Relaxed structures: I4/mmm Hf3Te2(001) on Fm-3m LiCl(100)

1 cell of Hf3Te2(001) on 1 of LiCl(100), with [100] along [011]; the film is strained by −2.3% and −2.3% in the plane and +1.6% along its normal. The learned potential PET-MAD placed the film on the substrate, for up to three pairs of terminations. DFT then relaxed up to 6 Å on each side of the interface, with the rest of the substrate held and the rest of the film rigid, and the same atoms of each slab alone.

The interface (8 Cl, 6 Hf, 8 Li and 4 Te atoms), relaxed in r2SCAN+rVV10:
26
Lattice="3.5939 0 0 0 3.5939 0 0 0 50.4" pbc="T T F"
Cl 0.003 3.591 7.069
Li 1.8 1.8 7.245
Li 0.009 0.006 9.61
Cl 1.797 1.795 9.676
Cl 0 0 12.194
Li 1.797 1.797 12.194
Li 0 0 14.736
Cl 1.797 1.797 14.736
Cl 0 0 17.277
Li 1.797 1.797 17.277
Li 0 0 19.818
Cl 1.797 1.797 19.818
Cl 0.006 0 22.336
Li 1.802 1.799 22.381
Li 0.006 0 24.759
Cl 1.806 1.797 24.917
Te 0.02 0.004 27.997
Hf 1.817 1.801 29.339
Hf 0.02 0.004 31.08
Hf 1.817 1.801 32.825
Te 0.019 0.004 34.17
Te 1.817 1.801 37.279
Hf 0.02 0.004 38.625
Hf 1.819 1.8 40.355
Hf 0.021 0.003 42.065
Te 1.82 1.8 43.413

The strained slab of I4/mmm Hf3Te2(001) alone (6 Hf and 4 Te atoms), relaxed in r2SCAN+rVV10:
10
Lattice="3.5939 0 0 0 3.5939 0 0 0 28.8" pbc="T T F"
Te 0.021 0.005 6.662
Hf 1.819 1.802 8.006
Hf 0.022 0.005 9.751
Hf 1.819 1.802 11.501
Te 0.021 0.005 12.845
Te 1.819 1.803 15.955
Hf 0.022 0.005 17.3
Hf 1.82 1.801 19.03
Hf 0.023 0.004 20.74
Te 1.821 1.802 22.088
